Computed properties of LiCaAlP2 (Pmmm)

The formula and the starting structure were drawn at random, so another structure may well be more stable.

Structure relaxed by PBE in the program VASP. Relaxed separately: the machine-learned potential PET-MAD-S 1.6.

Computing times, on virtual CPUs of a shared server
Method | k-points | One run
PBE (VASP) | 9×7×6 | not given
r2SCAN (GPAW) | 9×7×6 | 3.2 min on 2 CPUs
PET-MAD-S 1.6 | n/a | under 1 s on 1 CPU
One run is the wall time to compute the 5-atom cell from scratch, at fixed geometry with those k-points, plus any analysis of its bands, orbitals and charges, which differs between methods.

The density of states is a broadened average over interpolated bands, and can be 20% or more from the value at the Fermi level itself. PBE: This metal's shear constants change too much with the k-mesh or smearing to give. The formation energy's elemental references include orthorhombic P. The k-mesh alone can make changes of about 3% in the density of states, so its trend here is hardly resolved.

Orthorhombic, Pmmm (No. 47), with a = 3.817 Å, b = 5.011 Å, c = 6.256 Å
Li 1h (1/2, 1/2, 1/2)
Al 1f (1/2, 1/2, 0)
P 2r (0, 1/2, 0.245)
Ca 1c (0, 0, 1/2)

At 0 K, PET-MAD-S 1.6 finds almost no stiffness against one strain.

Property | PBE | PET-MAD-S 1.6
Formation energy (eV/atom) | −0.275 | −0.346
Volume per atom (Å³) | 23.93 | 23.68
Bulk modulus (GPa) | 40 | n/a
Density of states at E_F (states/eV per atom) | 0.51 | n/a
Highest phonon at Γ (cm⁻¹) | 427 | 411

It has no band gap in PBE, and the states at the Fermi level are mainly P p and Ca d.